Relaxed structures: amorphous As35Ge23In10Se32

A learned potential made each cell by melting and quenching, and DFT then relaxed it at 0 K.

A cell of the glass, with its volume free (As34Ge22In10Se31), relaxed in r2SCAN+rVV10:
97
Lattice="13.8138 0 0 0 13.8138 0 0 0 13.8138" pbc="T T T"
As 8.009 12.277 0.139
As 2.915 3.167 0.518
Se 5.334 9.666 0.607
In 4.893 12.269 0.66
As 13.168 3.654 0.814
In 12.104 10.461 0.781
Se 2.206 12.158 0.942
In 2.751 9.465 1.223
As 9.496 4.78 1.278
As 6.675 0.153 1.433
Se 12.864 13.566 1.647
Ge 10.011 7.202 1.711
Ge 10.626 0.513 1.927
Se 12.374 7.498 1.981
As 9.487 12.073 2.075
Se 2.953 4.483 2.508
In 0.342 1.864 2.692
As 7.519 4.441 2.79
Ge 4.575 2.64 3.016
Se 8.554 7.998 3.417
Se 2.949 8.059 3.382
As 7.593 12.908 3.527
Se 2.708 0.886 3.724
As 7.795 2.27 3.905
Ge 13.439 8.717 3.934
As 6.367 10.777 3.902
As 10.346 1.737 4.115
As 4.121 11.704 4.352
Ge 8.621 5.838 4.451
Se 10.832 5.067 4.701
As 12.421 12.234 4.886
Se 13.124 2.043 5.141
As 5.729 6.846 5.119
As 11.168 9.168 5.07
As 10.169 13.242 5.135
Ge 3.473 9.506 5.229
Se 0.061 6.479 5.284
Ge 3.542 5.572 5.449
As 4.721 3.364 5.457
Ge 3.36 1.433 6.025
Ge 11.603 6.915 6.007
Ge 7.096 3.372 6.051
As 0.026 13.784 6.156
Ge 6.728 10.363 6.3
Se 1.546 9.848 6.538
As 7.466 5.779 6.557
Ge 4.321 12.962 6.57
As 12.3 10.597 6.739
As 5.116 8.523 6.792
As 8.869 9.446 7.067
In 1.292 7.394 7.447
Se 1.725 2.307 7.523
As 10.087 13.628 7.532
As 6.47 12.42 7.613
Se 7.729 1.873 7.708
Se 3.338 5.94 7.849
As 12.374 0.504 8.139
As 10.333 11.246 8.099
Se 2.786 12.374 8.372
In 11.275 6.814 8.645
Ge 8.354 8.969 9.437
In 2.591 0.931 9.581
As 13.765 4.315 9.611
Se 4.788 2.553 9.701
Se 13.784 6.747 9.728
In 5.089 11.349 9.658
Se 10.123 4.504 9.76
Se 6.995 6.917 9.946
Se 0.134 10.116 9.858
Ge 7.396 2.633 10.087
As 10.693 8.927 10.126
In 12.792 12.51 10.076
Se 3.751 9.015 10.325
Se 7.944 0.226 10.539
As 3.857 4.59 10.638
Se 7.342 10.461 11.03
As 1.654 3.528 11.207
Ge 8.77 5.914 11.244
Ge 11.988 4.272 11.443
Se 0.9 0.057 11.537
Ge 1.799 9.906 11.489
Se 4.546 12.969 11.823
Ge 10.438 7.504 12.036
In 5.79 8.502 12.046
Se 11.036 12.079 11.991
Ge 2.343 12.157 12.333
Ge 9.338 13.71 12.454
As 12.295 2.127 12.833
Ge 4.69 4.194 12.965
As 12.038 6.068 13.039
Se 6.67 2.858 13.112
Se 1.161 8.46 13.231
Ge 7.823 4.94 13.295
As 1.24 4.696 13.377
As 9.998 1.896 13.731
Se 5.79 6.279 13.798
Se 9.289 8.71 13.772

A cell of the glass, with its volume free (As36Ge24In10Se33), relaxed in r2SCAN+rVV10:
103
Lattice="14.0236 0 0 0 14.0236 0 0 0 14.0236" pbc="T T T"
As 8.116 7.74 0.032
Ge 0.768 4.577 0.104
In 8.359 5.022 0.124
As 5.889 12.06 0.084
As 11.186 5.507 0.58
As 5.158 9.787 0.72
As 11.596 11.865 0.694
As 9.326 12.917 0.663
Ge 1.9 2.483 0.775
Ge 12.096 2.051 0.906
Ge 6.781 1.695 1.132
As 2.21 12.369 1.196
Ge 4.879 4.558 1.457
Se 0.128 1.019 1.614
Se 0.795 6.417 1.652
As 11.384 9.554 1.68
As 0.345 10.818 1.714
Se 4.27 6.782 1.794
Ge 9.094 8.633 2.095
Se 4.789 0.855 2.277
Se 7.053 3.957 2.323
As 3.462 2.869 2.665
Se 10.774 2.84 2.778
In 12.3 6.288 2.897
In 8.628 0.995 2.953
As 3.56 11.475 3.024
Se 7.588 10.155 3.069
As 1.812 9.581 3.345
Se 9.429 6.781 3.622
As 13.362 12.065 3.586
Ge 1.716 5.126 3.685
As 11.649 10.253 4.04
As 13.249 8.391 4.254
Ge 12.094 1.395 4.445
Se 10.235 13.539 4.394
Se 6.256 12.777 4.534
Se 13.469 4.687 4.756
Ge 5.276 6.958 4.783
As 2.506 12.759 4.873
Ge 5.27 1.009 5.096
Se 7.567 2.136 5.167
Se 2.696 6.957 5.247
As 0.844 10.95 5.193
Ge 9.941 8.337 5.485
Ge 7.738 9.699 5.521
Se 5.413 9.05 6.184
In 4.388 11.514 6.205
Se 11.005 2.617 6.325
Ge 7.88 12.154 6.292
Ge 9.156 0.606 6.432
In 12.966 6.842 6.401
Se 6.104 5.565 6.836
Se 11.799 12.716 7.108
Se 10.308 6.403 7.184
Se 3.078 3.136 7.424
In 3.391 5.694 7.454
Ge 5.222 0.375 7.694
In 12.172 1.119 8.095
Se 6.135 12.107 8.166
As 12.368 9.238 8.291
Se 2.023 10.323 8.292
As 1.596 13.975 8.326
Se 0.512 6.168 8.406
Se 6.99 1.884 8.619
Se 8.137 9.329 8.658
Ge 10.21 8.202 8.826
In 6.778 7.064 8.883
Ge 12.431 11.566 9.061
Ge 8.545 13.998 9.336
As 0.319 1.665 9.494
Ge 0.772 12.051 9.6
As 3.676 0.323 9.651
Se 4.096 7.033 9.664
As 3.36 2.753 9.812
Se 10.33 1.727 9.947
Ge 13.565 7.76 9.93
Ge 3.003 9.193 10.138
As 5.775 3.16 10.307
Se 8.144 5.569 10.64
Ge 10.017 6.986 10.891
As 5.044 10.256 10.909
As 10.82 11.908 10.897
As 12.273 6.093 11.234
Ge 11.382 0.202 11.468
Se 1.07 8.823 11.506
Se 7.189 13.735 11.53
As 13.778 0.71 11.731
Se 1.769 5.315 12.138
As 0.553 12.43 12.073
As 4.175 12.093 12.294
As 12.441 11.024 12.487
As 5.584 8.571 12.62
In 5.585 1.84 12.671
As 9.969 8.589 12.736
As 7.994 11.882 12.808
Se 8.942 2.695 12.907
Se 2.908 1.383 12.963
In 3.665 6.795 13.129
Se 5.508 4.637 13.175
As 12.535 3.894 13.386
As 12.119 7.419 13.372
Ge 10.356 0.866 13.595
As 2.971 10.516 13.756

A cell of the glass, with its volume free (As34Ge22In10Se31), relaxed in r2SCAN+rVV10:
97
Lattice="13.7107 0 0 0 13.7107 0 0 0 13.7107" pbc="T T T"
As 2.403 4.785 0.256
Ge 11.155 2.096 0.399
In 7.206 7.224 0.64
As 1.495 11.185 0.573
As 9.115 3.435 0.787
As 7.664 1.469 0.892
Se 6.877 9.93 0.951
Se 3.702 8.489 1.185
As 11.138 13.398 1.21
Ge 12.971 3.473 1.381
Se 0.857 1.763 1.809
As 5.23 4.4 1.826
Se 4.262 0.775 2.322
Ge 9.075 0.221 2.433
In 11.069 7.441 2.4
Se 10.195 10.25 2.508
Ge 6.105 2.249 2.605
Se 13.515 8.314 2.557
As 6.529 6.143 3.004
Ge 7.896 10.345 3.043
Ge 9.75 3.728 3.154
Se 11.972 4.715 3.199
Ge 2.667 2.198 3.342
As 3.357 4.579 3.427
Se 13.551 11.977 3.599
Se 7.497 12.608 3.667
Se 10.145 1.544 4.147
Se 4.187 11.713 4.054
As 12.852 9.777 4.329
As 2.69 8.379 4.398
As 8.215 5.135 4.518
As 9.461 7.265 4.51
As 6.958 8.773 4.767
Ge 2.002 12.367 4.762
Se 6.598 2.507 4.869
Ge 4.576 9.679 5.269
Se 13.478 1.475 5.361
As 2.139 1.036 5.46
As 4.677 4.964 5.513
Se 0.755 5.371 5.768
As 0.946 9.236 5.927
Ge 2.832 6.509 5.95
Se 8.361 10.217 6.226
Se 10.706 6.658 6.541
In 12.915 12.767 6.56
In 8.639 1.579 6.725
As 1.487 11.387 6.944
Se 10.908 3.144 7.047
Se 10.28 12.804 6.956
Se 6.205 0.091 7.069
As 3.643 3.35 7.085
In 13.379 7.175 7.513
Ge 13.305 2.66 7.627
As 4.294 9.891 7.724
Se 7.448 4.056 7.813
In 9.863 8.759 7.846
In 6.452 11.308 7.755
As 2.848 7.157 8.3
As 5.301 7.682 8.381
Se 12.109 9.863 8.448
As 2.389 4.781 8.713
Ge 5.452 3.185 8.808
Se 13.159 0.43 8.981
In 9.937 4.516 9.089
Ge 10.969 13.157 9.302
Ge 5.663 0.74 9.352
As 9.053 1.097 9.573
Se 3.52 13.41 9.572
Se 12.436 5.487 9.766
Se 8.098 11.485 9.826
Se 8.956 7.637 10.032
As 4.324 4.832 10.256
Ge 11.52 11.042 10.682
Ge 5.498 8.439 10.778
As 7.413 13.571 10.947
Se 1.215 2.474 10.975
As 3.385 9.747 10.984
As 0.373 11.218 10.972
As 9.343 2.923 11.178
In 11.726 8.015 11.169
Ge 7.781 9.432 11.293
As 1.816 7.952 11.494
Ge 13.14 3.962 11.578
As 11.542 2.06 11.702
Ge 3.097 3.528 11.931
Ge 3.382 13.488 11.983
As 5.684 6.449 12.237
Se 4.583 1.801 12.562
As 0.959 12.965 12.662
As 0.263 9.523 12.825
Se 10.163 12.488 12.914
Ge 3.39 6.901 13.136
Se 5.099 12.185 13.108
Ge 3.551 10.36 13.332
As 0.029 5.296 13.593
In 9.362 10.04 13.593
Se 9.913 7.315 13.696

A cell of the glass, with its volume free (As36Ge24In10Se33), relaxed in r2SCAN+rVV10:
103
Lattice="14.0086 0 0 0 14.0086 0 0 0 14.0086" pbc="T T T"
Se 13.941 0.721 0.03
Se 13.393 6.608 0.08
As 8.495 5.947 0.2
Se 9.127 13.89 0.226
In 6.046 11.606 0.608
Se 11.494 3.153 0.682
Se 6.741 2.465 0.906
Se 12.188 10.852 0.948
As 2.553 9.772 1.075
Ge 3.562 4.99 1.464
Se 0.561 3.456 1.963
As 5.58 6.594 1.994
Ge 7.889 8.57 2.09
Ge 12.587 4.816 2.396
As 1.916 7.833 2.516
Se 10.42 8.148 2.486
As 4.001 11.255 2.541
Se 7.706 11.188 2.637
In 10.35 10.9 2.904
Se 3.921 3.076 3.026
As 0.666 11.789 2.973
Se 8.673 4.507 3.289
Se 11.275 13.4 3.341
Ge 4.143 7.757 3.538
As 2.68 13.038 3.686
Ge 1.783 3.465 3.982
Ge 6.849 5.859 3.978
Ge 1.194 9.594 4.097
Se 11.575 3.179 4.358
As 4.879 9.923 4.41
As 13.178 12.847 4.657
As 1.376 5.675 4.923
Se 13.246 8.645 5.113
Ge 9.985 4.809 5.312
Se 7.497 7.749 5.277
As 5.852 12.964 5.308
As 7.169 1.951 5.386
As 5.386 4.498 5.444
Ge 3.708 6.264 5.446
In 10.226 7.657 5.387
Se 1.364 1.649 5.484
As 4.836 1.243 5.646
Se 10.07 10.517 5.663
Ge 12.408 10.768 5.837
As 2.876 9.881 5.866
As 8.15 13.714 5.954
As 2.483 12.27 6.081
In 13.006 2.251 6.316
Se 11.691 0.203 7.434
As 1.317 5.516 7.413
As 4.649 12.388 7.377
Ge 7.369 3.024 7.554
As 6.405 5.28 7.562
Se 9.656 3.526 7.85
As 3.305 7.061 7.765
As 2.89 3.656 7.891
Se 13.521 10.65 8.04
As 4.361 0.768 8.087
Se 10.461 7.089 8.222
As 7.449 11.29 8.498
As 8.35 13.615 8.452
Se 12.824 3.616 8.568
As 6.592 1.187 9.031
As 4.435 5.234 9.066
Ge 10.963 1.936 9.26
In 12.222 8.615 9.314
Se 9.636 10.491 9.265
In 13.024 12.951 9.358
In 1.119 2.89 9.712
In 8.507 7.925 9.876
As 5.835 8.655 9.886
Se 1.253 0.223 10.065
Se 2.574 9.56 10.079
Se 0.142 6.86 10.171
Se 7.478 4.467 10.804
As 6.619 10.856 10.791
As 4.699 12.421 10.831
Ge 6.65 2.185 11.347
Se 10.933 4.964 11.277
Se 11.277 13.371 11.256
Se 12.183 9.863 11.575
Ge 10.007 11.199 11.673
As 4.254 2.625 11.879
Ge 1.436 8.283 11.898
Ge 13.122 5.628 11.972
Se 3.137 6.422 12.035
Ge 3.272 10.816 11.964
Ge 5.213 7.563 12.069
Se 0.681 3.785 12.252
Ge 12.648 2.259 12.539
Ge 1.658 13.737 12.534
As 9.383 7.575 12.589
Ge 6.552 5.557 12.769
As 5.661 13.551 12.789
Ge 8.35 1.913 13.218
Ge 9.764 4.05 13.246
As 1.38 11.528 13.269
As 3.691 0.845 13.514
As 4.624 9.457 13.637
Se 8.156 9.361 13.663
Ge 5.091 3.904 13.816
In 11.505 8.468 13.936
In 11.703 13.237 13.972

A cell of the glass, with its volume free (As34Ge22In10Se31), relaxed in r2SCAN+rVV10:
97
Lattice="13.6664 0 0 0 13.6664 0 0 0 13.6664" pbc="T T T"
As 9.627 7.723 0.105
As 5.383 9.765 0.426
In 3.011 11.184 0.449
Se 12.907 1.616 0.62
As 3.098 6.328 0.71
Ge 4.798 13.316 0.856
Se 12.896 5.789 1.116
Se 12.554 10.227 1.123
As 8.818 11.247 1.499
Ge 7.037 5.37 1.585
In 1.895 1.278 1.761
Ge 9.531 5.023 1.901
As 2.509 8.403 1.924
Se 5.923 3.324 2.013
Ge 12.685 3.56 2.139
As 10.927 7.017 2.054
Se 1.302 12.4 2.158
As 9.56 1.596 2.343
Ge 11.658 0.336 2.353
Ge 11.075 11.587 2.427
As 4.693 9.188 2.677
Ge 5.944 7.11 2.981
Se 4.402 0.634 3.14
As 7.32 12.354 3.087
Se 1.233 3.446 3.185
As 10.613 3.479 3.591
Se 8.087 7.944 3.77
As 1.534 7.581 4.026
As 0.332 9.777 4.068
Se 12.92 0.321 4.335
As 8.615 0.443 4.33
In 6.843 2.52 4.389
In 2.721 12.629 4.399
Se 4.81 5.903 4.693
In 7.98 10.441 4.925
As 10.739 11.012 4.854
As 11.973 8.961 5.129
Ge 13.617 2.473 5.319
Se 8.344 4.548 5.485
Ge 2.992 8.688 5.706
Se 2.098 1.199 5.99
As 1.678 10.739 5.955
In 6.802 6.955 6.126
Se 5.329 9.3 6.084
Se 5.303 2.027 6.522
Se 8.953 8.538 6.868
Se 7.156 12.228 6.864
Ge 11.077 12.518 6.946
Se 2.188 5.139 6.966
Se 11.042 1.277 7.119
Se 11.948 5.474 7.665
Ge 8.097 3.973 7.803
As 3.007 7.324 7.754
In 4.447 4.085 7.868
Ge 1.18 0.227 8.006
In 12.2 9.069 7.982
As 7.341 1.631 8.128
As 13.171 11.868 8.16
Ge 9.063 11.938 8.313
Se 6.435 5.685 8.505
In 5.653 10.717 8.483
As 3.021 10.885 8.819
Se 1.009 8.031 8.901
Ge 10.154 4.692 8.993
As 9.286 9.534 9.037
In 0.461 5.369 9.104
Se 0.518 2.314 9.17
Ge 12.023 1.342 9.31
As 2.932 13.205 9.588
As 7.095 9.03 9.987
Ge 5.784 1.336 10.066
As 8.631 13.576 10.062
Se 3.897 2.993 10.188
As 12.468 12.75 10.323
Se 9.222 6.335 10.384
Se 10.658 2.9 10.531
As 6.566 12.43 10.877
As 3.732 7.739 11.013
As 3.639 10.24 11.106
Se 12.302 8.568 11.378
As 1.148 13.103 11.354
Se 1.38 4.931 11.517
As 9.821 11.447 11.748
Ge 10.981 6.602 12.005
As 7.6 10.351 12.009
Se 6.944 2.315 12.075
As 1.384 10.734 12.055
As 1.732 7.153 12.407
Ge 12.065 4.382 12.601
Ge 4.742 3.528 12.655
Se 6.758 5.94 12.917
Ge 6.88 0.02 13.038
Ge 10.972 9.654 13.071
Se 3.401 1.275 13.238
Ge 4.899 7.515 13.163
Se 9.767 3.886 13.513
As 9.276 13.065 13.56

A cell of the glass, with its volume free (As36Ge24In10Se33), relaxed in r2SCAN+rVV10:
103
Lattice="13.9342 0 0 0 13.9342 0 0 0 13.9342" pbc="T T T"
As 8.055 0.355 0.196
Ge 11.001 6.791 0.262
As 10.131 12.868 0.419
Ge 11.626 4.313 0.502
Se 4.93 6.916 0.466
Ge 6.869 12.17 0.709
In 0.648 7.899 0.833
Se 2.431 9.827 0.915
Ge 7.637 4.916 0.984
Se 8.745 7.095 0.996
Se 3.599 13.714 0.997
As 8.919 10.731 1.054
Ge 11.645 10.045 1.371
Ge 2.404 2.043 1.564
Se 9.655 3.344 1.559
In 1.12 12.217 1.65
Se 12.266 7.68 2.176
Se 13.143 3.754 2.303
As 5.03 11.662 2.254
Ge 12.567 1.163 2.398
As 6.395 2.039 2.389
Se 2.138 6.603 2.809
Se 12.713 11.523 2.918
Se 0.968 0.665 3.099
In 3.328 8.922 3.327
Se 6.001 9.335 3.335
Ge 4.141 2.344 3.426
As 6.951 4.189 3.515
In 9.915 12.139 3.591
As 7.613 0.349 3.735
In 10.886 3.82 3.967
Se 2.569 11.313 4.182
Ge 5.537 13.07 4.232
As 4.676 4.596 4.398
Se 11.795 1.508 4.904
Se 10.89 6.233 4.934
Ge 0.894 6.836 4.876
Se 13.469 8.916 5.028
As 3.794 0.649 5.143
Se 9.025 9.655 5.284
As 8.403 3.567 5.413
Ge 6.643 9.733 5.644
Ge 13.638 4.652 5.729
Ge 7.479 1.394 5.914
Ge 1.091 10.747 5.906
As 13.731 12.806 5.908
Se 2.876 7.696 6.025
Se 1.657 3.132 6.094
Ge 10.538 13.432 6.097
As 7.771 6.712 6.335
Se 5.727 11.81 6.275
As 4.937 4.004 6.759
As 5.229 1.534 6.926
Ge 11.065 5.854 7.303
As 5.931 8.023 7.286
In 0.743 0.982 7.419
As 7.274 4.532 7.366
As 12.094 12.067 7.538
Se 8.885 0.496 7.626
Ge 13.399 8.731 7.58
As 10.021 9.418 7.552
As 1.983 9.288 7.67
Se 10.816 3.559 7.909
As 13.419 6.22 7.868
In 2.346 5.173 8.06
As 9.208 7.172 8.283
Se 2.773 13.887 8.878
Se 8.485 10.7 8.964
In 6.402 13.285 9.051
As 12.64 1.053 9.166
Ge 6.778 9.038 9.392
As 1.436 12.01 9.604
Se 4.709 10.208 9.765
As 12.936 12.69 9.843
Ge 9.313 3.939 9.9
Se 5.755 2.342 9.981
As 5.899 5.792 10.234
Se 11.773 8.675 10.174
Se 1.653 3.564 10.45
Ge 13.232 6.621 10.475
As 3.612 6.667 10.453
Ge 13.687 2.255 11.025
In 3.403 1.646 11.164
Se 11.012 5.498 11.153
As 7.27 7.522 11.308
Se 9.908 2.066 11.52
As 3.772 8.866 11.518
As 6.37 3.842 11.781
As 7.691 13.457 11.767
As 9.88 12.213 11.894
As 1.929 11.688 12.048
Ge 11.77 3.412 12.1
As 5.894 11.834 12.432
Ge 11.136 8.747 12.491
As 9.003 10.026 12.547
Ge 3.826 13.281 12.502
In 3.149 5.616 12.832
Se 0.657 1.27 13.033
As 5.763 8.64 12.979
As 0.018 12.848 13.117
Se 4.454 3.335 13.226
Se 13.121 9.885 13.267
Se 0.606 5.735 13.369
